Relaxed point defects in Al2SiTe (I-42d)

Each is one defect in a periodic cell, named by the atoms that it adds and removes. Nearby atoms may have rearranged, and its site needn't be the most stable one. Unless it was free, the lattice is the bulk crystal's, which may come from another functional.

One interstitial Rh atom (Al24RhSi12Te12, charge +3), relaxed in r2SCAN:
49
Lattice="2.979 -8.9369 -5.9568 2.979 8.9369 -5.9568 8.9369 -2.979 5.9568" pbc="T T T"
Si 5.839 -3.106 -8.858
Al 7.473 -1.75 -7.525
Al 4.506 1.759 -7.467
Al 4.396 -4.32 -7.334
Si 8.923 -2.984 -5.955
Te 5.973 -0.018 -5.961
Te 5.962 -5.982 -5.911
Te 11.92 0.007 -5.942
Al 13.789 -4.491 -4.618
Al 4.424 4.608 -4.619
Al 7.708 -4.473 -4.472
Al 4.231 -1.506 -4.477
Al 10.21 -1.5 -4.487
Al 7.79 1.452 -4.498
Al 4.187 -7.425 -4.427
Te 5.937 2.986 -3.059
Te 5.962 -8.934 -2.997
Si 2.972 -5.912 -2.962
Si 8.925 -5.943 -2.971
Te 5.998 -2.959 -2.985
Te 11.984 -3.01 -2.984
Si 3.033 0.001 -2.998
Si 9.02 -0.015 -2.922
Al 7.357 4.885 -1.663
Al 10.38 -10.697 -1.458
Al 7.465 -7.186 -1.482
Al 4.531 -4.738 -1.533
Al 10.456 -4.743 -1.524
Al 1.519 -1.166 -1.524
Al 7.482 -1.219 -1.475
Al 4.443 1.262 -1.505
Al 10.427 1.44 -1.531
Te 3.088 -2.894 -0.074
Si 5.969 0.039 -0.055
Si 5.967 -5.965 -0.014
Si 11.896 -5.938 0.021
Te 8.932 -3.015 -0.025
Si 11.762 -0.129 0.045
Si 0.058 0.06 -0.027
Te 8.804 3.014 0.015
Rh 11.001 1.859 1.016
Al 7.174 -4.467 1.445
Al 10.685 -7.43 1.491
Al 4.785 -1.41 1.474
Al 7.107 1.469 1.51
Al 10.566 -1.585 1.572
Si 5.994 -2.944 2.925
Te 8.959 -5.884 2.959
Te 8.873 -0.019 3.012

One interstitial Rh atom (Al24RhSi12Te12, charge +1), loosely relaxed in r2SCAN:
49
Lattice="2.979 -8.9369 -5.9568 2.979 8.9369 -5.9568 8.9369 -2.979 5.9568" pbc="T T T"
Si 5.982 -3.109 -8.885
Al 7.448 -1.728 -7.482
Al 4.436 1.803 -7.534
Al 4.467 -4.282 -7.397
Si 2.991 -2.967 -5.983
Si 8.936 -2.967 -5.968
Te 5.944 0.027 -5.986
Si 8.934 2.964 -5.968
Te 5.979 -5.995 -5.93
Si 2.963 2.882 -5.921
Al 13.739 -4.517 -4.693
Al 4.408 4.392 -4.683
Al 7.739 -4.483 -4.485
Al 4.237 -1.505 -4.499
Al 10.197 -1.496 -4.479
Al 7.747 1.467 -4.478
Al 4.206 -7.448 -4.447
Te 5.978 -8.944 -2.994
Si 8.933 -5.965 -2.975
Si 2.992 -5.924 -3
Te 6.006 -2.979 -3.015
Te 11.995 -3.043 -3.048
Si 3.025 -0.031 -3.002
Te 5.957 2.993 -2.99
Si 9.001 0.005 -2.949
Al 7.4 4.859 -1.619
Al 10.425 -10.691 -1.496
Al 7.458 -7.18 -1.48
Al 4.523 -4.74 -1.534
Al 10.466 -4.742 -1.541
Al 1.523 -1.22 -1.527
Al 7.483 -1.225 -1.501
Al 4.461 1.219 -1.504
Al 10.46 1.29 -1.453
Te 3.069 -2.955 -0.062
Si 0.067 0.044 -0.052
Te 8.766 2.994 -0.051
Te 8.957 -8.939 -0.006
Te 8.954 -3.011 -0.032
Si 5.972 -0.001 -0.042
Rh 10.978 1.988 1.103
Al 7.194 -4.485 1.447
Al 10.711 -7.427 1.463
Al 10.67 -1.564 1.514
Al 4.772 -1.461 1.462
Al 7.128 1.467 1.496
Si 6.007 -2.96 2.923
Te 8.948 -5.946 2.97
Te 8.93 -0.019 2.969

One interstitial Rh atom (Al24RhSi12Te12, charge -1), loosely relaxed in r2SCAN:
49
Lattice="2.979 -8.9369 -5.9568 2.979 8.9369 -5.9568 8.9369 -2.979 5.9568" pbc="T T T"
Si 5.908 -3.031 -8.97
Te 8.913 -0.031 -8.957
Si 5.919 2.951 -8.933
Al 7.378 -1.773 -7.478
Al 4.362 1.728 -7.514
Al 4.475 -4.235 -7.403
Si 8.842 -3.015 -5.989
Te 5.879 -0.027 -6.006
Te 11.876 -0.04 -5.962
Si 8.901 2.945 -6.021
Te 5.976 -5.993 -5.938
Si 2.992 -2.998 -5.942
Al 7.669 1.451 -4.559
Al 4.175 -7.451 -4.471
Al 13.647 -4.487 -4.486
Al 10.101 -1.542 -4.526
Al 4.162 4.455 -4.529
Al 7.65 -4.45 -4.41
Al 4.213 -1.55 -4.415
Si 8.927 -0.004 -3.094
Si 8.956 -5.98 -3.021
Te 11.853 -3.021 -3.015
Si 2.985 0.014 -2.996
Te 5.924 2.946 -3.044
Si 8.89 5.909 -3.005
Te 5.972 -2.953 -2.937
Al 4.485 -4.719 -1.575
Al 10.429 1.199 -1.642
Al 7.322 4.743 -1.563
Al 10.345 -10.792 -1.452
Al 7.454 -7.194 -1.53
Al 10.422 -4.818 -1.492
Al 1.504 -1.196 -1.493
Al 4.484 1.203 -1.51
Al 8.107 -0.681 -0.892
Si 11.88 -0.016 -0.062
Te 8.935 3.095 -0.112
Te 8.938 -3.121 0.02
Te 2.979 -2.993 -0.019
Si 5.949 -0.014 -0.007
Si 11.907 5.939 0.01
Rh 9.597 0.573 0.66
Al 10.689 -7.475 1.472
Al 7.129 -4.541 1.475
Al 10.638 -1.556 1.457
Al 4.748 -1.497 1.471
Al 7.216 1.453 1.477
Te 8.965 -5.939 2.956
Te 8.871 -0.05 3.176

One interstitial Rh atom (Al24RhSi12Te12, charge -3), loosely relaxed in r2SCAN:
49
Lattice="2.979 -8.9369 -5.9568 2.979 8.9369 -5.9568 8.9369 -2.979 5.9568" pbc="T T T"
Si 5.909 -3.028 -8.957
Te 8.903 -0.033 -8.953
Si 5.929 2.965 -8.968
Al 7.376 -1.79 -7.451
Al 4.404 1.787 -7.478
Al 4.485 -4.198 -7.346
Si 8.875 -3.003 -5.988
Te 5.892 -0.025 -6.003
Te 11.867 -0.038 -5.951
Si 3.002 2.93 -5.956
Te 5.998 -5.978 -5.93
Si 2.978 -2.953 -5.932
Al 7.707 1.445 -4.561
Al 4.173 -7.443 -4.505
Al 13.63 -4.488 -4.463
Al 10.075 -1.499 -4.501
Al 4.184 4.448 -4.509
Al 7.715 -4.484 -4.414
Al 4.203 -1.528 -4.404
Si 9.029 -6.075 -3.095
Si 8.86 -0.028 -3.067
Te 5.978 -2.98 -2.983
Te 11.863 -2.984 -2.99
Si 2.912 0.016 -3.026
Te 11.89 2.949 -2.969
Te 5.956 2.968 -3.022
Al 7.481 -7.18 -1.558
Al 4.491 -4.717 -1.589
Al 4.396 1.233 -1.558
Al 7.401 4.806 -1.552
Al 10.419 -4.851 -1.535
Al 1.472 -1.226 -1.512
Al 10.365 1.067 -1.529
Al 10.377 -10.774 -1.442
Al 8.068 -0.599 -0.799
Si 5.938 -5.986 -0.078
Te 8.922 -3.165 -0.069
Si 5.82 0.008 -0.1
Te 8.931 3.145 -0.099
Te 2.969 -2.991 -0.027
Si 11.903 5.909 0.019
Rh 9.568 0.51 0.746
Al 7.28 1.338 1.339
Al 10.578 -1.578 1.392
Al 4.744 -1.464 1.437
Al 10.68 -7.451 1.465
Al 7.16 -4.526 1.456
Si 5.947 -2.975 2.908
Te 8.916 -0.023 3.306

One interstitial Rh atom (Al24RhSi12Te12, charge -2, atomic moments summing to 0.4 μB), loosely relaxed in r2SCAN:
49
Lattice="2.979 -8.9369 -5.9568 2.979 8.9369 -5.9568 8.9369 -2.979 5.9568" pbc="T T T"
Si 5.908 -3.029 -8.966
Te 8.908 -0.03 -8.954
Si 5.922 2.957 -8.951
Al 7.375 -1.78 -7.465
Al 4.384 1.756 -7.495
Al 4.475 -4.218 -7.382
Si 8.855 -3.01 -5.988
Te 5.886 -0.026 -6.002
Te 11.869 -0.041 -5.958
Te 5.984 -5.987 -5.938
Si 2.983 -2.977 -5.94
Al 7.691 1.447 -4.557
Al 4.175 -7.448 -4.488
Al 13.64 -4.482 -4.474
Al 10.086 -1.523 -4.512
Al 4.176 4.451 -4.52
Al 7.678 -4.468 -4.413
Al 4.207 -1.542 -4.41
Si 8.993 -6.028 -3.062
Si 8.894 -0.019 -3.077
Te 5.976 -2.965 -2.959
Te 11.857 -3.002 -3.001
Si 2.949 0.015 -3.012
Te 5.942 2.954 -3.032
Si 8.901 5.929 -3.026
Al 4.487 -4.717 -1.586
Al 10.402 1.138 -1.589
Al 7.356 4.768 -1.555
Al 7.468 -7.184 -1.545
Al 10.414 -4.832 -1.512
Al 1.491 -1.209 -1.502
Al 4.442 1.211 -1.53
Al 10.354 -10.788 -1.448
Al 8.098 -0.628 -0.833
Si 5.928 -5.988 -0.072
Si 5.885 -0.008 -0.051
Te 8.939 3.124 -0.104
Te 8.928 -3.142 -0.022
Te 2.976 -2.993 -0.023
Si 11.913 -0.032 -0.031
Si 11.905 5.927 0.012
Rh 9.596 0.554 0.705
Al 10.609 -1.562 1.425
Al 7.255 1.395 1.406
Al 10.682 -7.464 1.468
Al 7.143 -4.534 1.464
Al 4.744 -1.481 1.456
Te 8.94 -5.961 2.973
Te 8.887 -0.042 3.233

One interstitial Rh atom (Al24RhSi12Te12, atomic moments summing to 0.6 μB), loosely relaxed in r2SCAN:
49
Lattice="2.979 -8.9369 -5.9568 2.979 8.9369 -5.9568 8.9369 -2.979 5.9568" pbc="T T T"
Si 6.052 -3.074 -8.922
Al 4.498 -4.219 -7.457
Al 7.435 -1.721 -7.473
Al 4.449 1.795 -7.524
Te 5.974 -5.979 -5.959
Si 8.922 -2.939 -5.967
Te 5.949 0.034 -5.974
Si 8.932 2.965 -5.971
Si 3.01 2.895 -5.93
Al 13.768 -4.575 -4.628
Al 4.375 4.423 -4.576
Al 4.209 -7.453 -4.478
Al 7.739 -4.478 -4.495
Al 4.224 -1.5 -4.502
Al 10.201 -1.505 -4.46
Al 7.758 1.46 -4.465
Te 5.979 -8.94 -3.005
Si 8.934 -5.963 -2.983
Si 2.997 -5.937 -3.016
Te 5.998 -2.978 -3.012
Te 11.994 -3.042 -3.046
Si 3.014 -0.03 -2.995
Te 5.987 2.968 -2.993
Si 9.019 0.008 -2.948
Al 7.384 4.853 -1.593
Al 10.43 -10.7 -1.507
Al 7.453 -7.176 -1.492
Al 4.503 -4.741 -1.528
Al 10.459 -4.732 -1.539
Al 1.51 -1.223 -1.521
Al 7.484 -1.213 -1.507
Al 4.471 1.219 -1.508
Al 10.45 1.287 -1.409
Te 8.746 3.021 -0.068
Te 8.954 -8.943 -0.016
Si 11.933 -5.95 -0.043
Te 3.045 -2.97 -0.049
Te 8.951 -3.002 -0.026
Si 0.036 0.015 -0.043
Si 5.969 -0.001 -0.039
Rh 10.908 1.896 1.096
Al 10.714 -7.43 1.453
Al 7.191 -4.487 1.456
Al 4.766 -1.474 1.452
Al 10.702 -1.542 1.495
Al 7.142 1.481 1.478
Si 5.988 -2.967 2.926
Te 8.948 -5.957 2.965
Te 8.943 -0.01 2.955

One interstitial Rh atom (Al24RhSi12Te12, charge +2, atomic moments summing to 0.5 μB), loosely relaxed in r2SCAN:
49
Lattice="2.979 -8.9369 -5.9568 2.979 8.9369 -5.9568 8.9369 -2.979 5.9568" pbc="T T T"
Si 5.914 -3.109 -8.879
Al 7.445 -1.725 -7.505
Al 4.468 1.789 -7.505
Al 4.431 -4.299 -7.367
Si 8.912 -2.964 -5.956
Te 5.95 0.017 -5.968
Te 5.965 -5.985 -5.912
Al 13.761 -4.509 -4.639
Al 4.404 4.502 -4.629
Al 7.714 -4.471 -4.469
Al 4.227 -1.499 -4.481
Al 10.194 -1.487 -4.48
Al 7.764 1.469 -4.484
Al 4.191 -7.434 -4.432
Te 5.967 -8.932 -2.99
Si 2.981 -5.909 -2.981
Si 8.919 -5.947 -2.962
Te 5.996 -2.957 -2.99
Te 11.978 -3.015 -3.012
Si 3.023 -0.012 -2.989
Te 5.944 2.985 -3.011
Si 9.004 0.008 -2.929
Al 7.364 4.883 -1.637
Al 10.396 -10.695 -1.466
Al 7.453 -7.176 -1.471
Al 4.522 -4.733 -1.527
Al 10.454 -4.734 -1.525
Al 1.515 -1.19 -1.518
Al 7.48 -1.212 -1.481
Al 4.445 1.241 -1.492
Al 10.442 1.381 -1.491
Te 3.065 -2.928 -0.06
Te 8.945 -8.929 0.008
Si 5.956 -5.958 -0.005
Si 11.914 -5.934 -0.005
Te 8.948 -2.997 -0.019
Si 11.841 -0.097 0.05
Si 0.055 0.048 -0.028
Si 5.964 0.02 -0.038
Te 8.767 3.02 0.002
Rh 10.957 1.905 1.034
Al 7.183 -4.464 1.449
Al 10.7 -7.423 1.473
Al 4.768 -1.436 1.475
Al 7.103 1.472 1.516
Al 10.623 -1.558 1.556
Si 5.995 -2.949 2.931
Te 8.953 -5.909 2.964
Te 8.893 -0.016 2.999
